Relaxed structures: Fm-3m BaF2(110) on P-43m Cu3VS4(110)

3 cells of BaF2(110) on 2 of Cu3VS4(110), with [1-1-2] along [1-10]; the film is strained by +0.2% and +0.2% in the plane and −0.1% along its normal. The learned potential PET-MAD placed the film on the substrate, for up to three pairs of terminations. DFT then relaxed up to 6 Å on each side of the interface, with the rest of the substrate held and the rest of the film rigid, and the same atoms of each slab alone.

The interface (27 Ba, 36 Cu, 54 F, 48 S and 12 V atoms), relaxed in r2SCAN+rVV10:
177
Lattice="0 7.5549 0 -10.6843 0 0 0 0 56" pbc="T T F"
S -6.729 0.12 6.982
S -1.387 0.12 6.982
Cu -7.782 1.986 7.344
Cu -2.44 1.986 7.344
Cu -5.342 0.023 8.793
Cu 0 0.023 8.793
S -9.258 5.793 8.754
S -3.916 5.793 8.754
V -8.016 7.538 8.788
V -2.674 7.538 8.788
S -9.322 1.861 8.876
S -3.98 1.861 8.876
S -6.744 7.523 10.593
S -1.402 7.523 10.593
Cu -7.989 1.869 10.72
Cu -2.647 1.869 10.72
Cu -8.056 5.657 10.682
Cu -2.714 5.657 10.682
S -6.742 3.78 10.798
S -1.4 3.78 10.798
S -9.287 1.975 12.597
S -3.945 1.975 12.597
V -8.013 3.777 12.597
Cu -5.342 3.777 12.597
V -2.671 3.777 12.597
Cu 0 3.777 12.597
S -9.287 5.58 12.597
S -3.945 5.58 12.597
S -6.739 3.777 14.399
S -1.397 3.777 14.399
Cu -8.013 1.889 14.485
Cu -2.671 1.889 14.485
Cu -8.013 5.666 14.485
Cu -2.671 5.666 14.485
S -6.739 0 14.572
S -1.397 0 14.572
V -8.013 0 16.374
Cu -5.342 0 16.374
V -2.671 0 16.374
Cu 0 0 16.374
S -9.287 1.802 16.374
S -3.945 1.802 16.374
S -9.287 5.753 16.374
S -3.945 5.753 16.374
S -6.739 0 18.176
S -1.397 0 18.176
Cu -8.013 1.889 18.263
Cu -2.671 1.889 18.263
S -6.739 3.777 18.349
S -1.397 3.777 18.349
Cu -8.013 5.666 18.263
Cu -2.671 5.666 18.263
S -9.287 1.975 20.152
S -3.945 1.975 20.152
V -8.013 3.777 20.152
Cu -5.342 3.777 20.152
V -2.671 3.777 20.152
Cu 0 3.777 20.152
S -9.287 5.58 20.152
S -3.945 5.58 20.152
Cu -8.013 1.889 22.04
Cu -2.671 1.889 22.04
S -6.739 3.777 21.954
S -1.397 3.777 21.954
Cu -8.013 5.666 22.04
Cu -2.671 5.666 22.04
S -6.739 0 22.127
S -1.397 0 22.127
V -8.018 0.01 23.915
Cu -5.328 0.003 23.929
V -2.652 0.004 23.948
S -9.312 1.801 23.887
S -3.921 1.807 23.946
S -9.288 5.759 23.93
Cu -10.682 7.547 23.914
S -3.917 5.756 23.974
S -6.742 0.041 25.715
S -1.358 0.016 25.735
Cu -8.043 1.917 25.749
S -6.762 3.812 25.733
Cu -2.618 1.92 25.825
Cu -8.013 5.72 25.819
Cu -2.631 5.686 25.888
S -1.341 3.809 25.974
Cu -5.242 3.762 27.411
V -7.969 3.763 27.597
S -9.227 2.014 27.674
S -3.862 1.976 27.718
V -2.603 3.744 27.785
Cu -10.622 3.798 27.783
S -9.208 5.632 27.784
S -3.877 5.575 27.82
S -6.564 3.676 29.212
Cu -7.775 5.532 29.448
S -1.338 3.69 29.594
Cu -2.831 5.334 29.762
F -7.7 6.329 31.206
F -2.514 6.46 31.302
Ba -3.262 1.53 31.487
Ba -10.416 6.339 31.538
F -4.173 4.003 31.667
F -0.742 1.091 31.861
F -5.808 1.511 31.895
F -9.307 4.057 31.943
Ba -6.771 3.837 32.116
F -4.038 0.147 33.709
Ba -10.423 2.576 33.729
F -2.402 2.676 33.736
F -0.611 5.197 33.706
F -9.406 7.532 33.663
Ba -6.767 0.106 33.778
Ba -3.212 5.205 33.764
F -7.771 2.504 34.04
F -5.854 5.239 34.004
Ba -3.224 1.377 35.94
Ba -10.348 6.395 35.941
F -5.879 1.345 35.964
F -0.554 1.355 35.953
F -9.498 3.895 35.968
F -4.114 3.892 35.963
F -7.694 6.402 35.992
F -2.331 6.412 35.975
Ba -6.805 3.878 36.074
F -9.46 0.104 38.155
Ba -6.789 0.104 38.155
F -4.118 0.104 38.155
Ba -10.35 2.623 38.155
F -7.679 2.623 38.155
F -2.337 2.623 38.155
F -5.898 5.141 38.155
Ba -3.227 5.141 38.155
F -0.556 5.141 38.155
F -5.898 1.363 40.33
Ba -3.227 1.363 40.33
F -0.556 1.363 40.33
F -9.46 3.882 40.33
Ba -6.789 3.882 40.33
F -4.118 3.882 40.33
Ba -10.35 6.4 40.33
F -7.679 6.4 40.33
F -2.337 6.4 40.33
F -9.46 0.104 42.504
Ba -6.789 0.104 42.504
F -4.118 0.104 42.504
Ba -10.35 2.623 42.504
F -7.679 2.623 42.504
F -2.337 2.623 42.504
F -5.898 5.141 42.504
Ba -3.227 5.141 42.504
F -0.556 5.141 42.504
F -5.901 1.362 44.699
Ba -3.228 1.363 44.666
F -0.552 1.37 44.699
F -9.462 3.88 44.699
Ba -6.789 3.881 44.666
F -4.114 3.888 44.699
Ba -10.351 6.4 44.666
F -7.675 6.406 44.699
F -2.339 6.399 44.699
F -9.464 0.098 46.856
Ba -6.788 0.104 46.939
F -4.111 0.113 46.858
Ba -10.35 2.622 46.939
F -7.673 2.631 46.858
F -2.341 2.617 46.856
F -5.903 5.135 46.856
Ba -3.227 5.14 46.939
F -0.55 5.15 46.858
Ba -3.226 1.362 48.909
Ba -6.788 3.88 48.909
Ba -10.349 6.398 48.909
F -0.625 1.264 48.986
F -5.83 1.457 48.998
F -4.186 3.782 48.986
F -9.392 3.976 48.998
F -7.747 6.301 48.986
F -2.269 6.494 48.998

The strained slab of Fm-3m BaF2(110) alone (27 Ba and 54 F atoms), relaxed in r2SCAN+rVV10:
81
Lattice="0 7.5549 0 -10.6843 0 0 0 0 30.72" pbc="T T F"
F -0.594 1.277 6.715
F -5.812 1.451 6.711
F -4.155 3.795 6.715
F -9.374 3.97 6.711
F -7.716 6.313 6.715
F -2.251 6.488 6.711
Ba -3.203 1.364 6.78
Ba -6.764 3.883 6.78
Ba -10.325 6.401 6.78
F -9.44 0.098 8.835
Ba -6.764 0.105 8.763
F -4.087 0.115 8.835
Ba -10.325 2.624 8.763
F -7.648 2.633 8.835
F -2.317 2.617 8.835
F -5.879 5.135 8.835
Ba -3.203 5.142 8.763
F -0.525 5.151 8.835
F -5.875 1.363 10.996
Ba -3.202 1.365 11.025
F -0.529 1.368 10.996
F -9.436 3.882 10.996
Ba -6.764 3.883 11.025
F -4.091 3.886 10.996
Ba -10.325 6.401 11.025
F -7.652 6.404 10.996
F -2.313 6.4 10.996
F -9.435 0.105 13.185
Ba -6.764 0.105 13.185
F -4.093 0.105 13.185
Ba -10.326 2.624 13.185
F -7.655 2.624 13.185
F -2.312 2.624 13.185
F -5.874 5.142 13.185
Ba -3.203 5.142 13.185
F -0.532 5.142 13.185
F -5.874 1.365 15.36
Ba -3.203 1.365 15.36
F -0.532 1.365 15.36
F -9.435 3.883 15.36
Ba -6.764 3.883 15.36
F -4.093 3.883 15.36
Ba -10.326 6.401 15.36
F -7.655 6.401 15.36
F -2.312 6.401 15.36
F -9.435 0.105 17.534
Ba -6.764 0.105 17.534
F -4.093 0.105 17.534
Ba -10.326 2.624 17.534
F -7.655 2.624 17.534
F -2.312 2.624 17.534
F -5.874 5.142 17.534
Ba -3.203 5.142 17.534
F -0.532 5.142 17.534
F -5.876 1.363 19.729
Ba -3.203 1.364 19.696
F -0.528 1.371 19.729
F -9.437 3.882 19.729
Ba -6.765 3.883 19.696
F -4.089 3.889 19.729
Ba -10.326 6.401 19.696
F -7.651 6.408 19.729
F -2.315 6.4 19.729
F -9.44 0.1 21.886
F -4.087 0.115 21.889
F -7.648 2.633 21.889
F -2.317 2.618 21.886
F -5.878 5.136 21.886
F -0.525 5.151 21.889
Ba -6.764 0.105 21.969
Ba -10.325 2.623 21.969
Ba -3.202 5.141 21.969
Ba -3.202 1.363 23.939
Ba -6.763 3.881 23.939
Ba -10.325 6.4 23.939
F -0.6 1.265 24.017
F -5.806 1.459 24.028
F -4.162 3.784 24.017
F -9.367 3.977 24.028
F -7.723 6.302 24.017
F -2.244 6.495 24.028
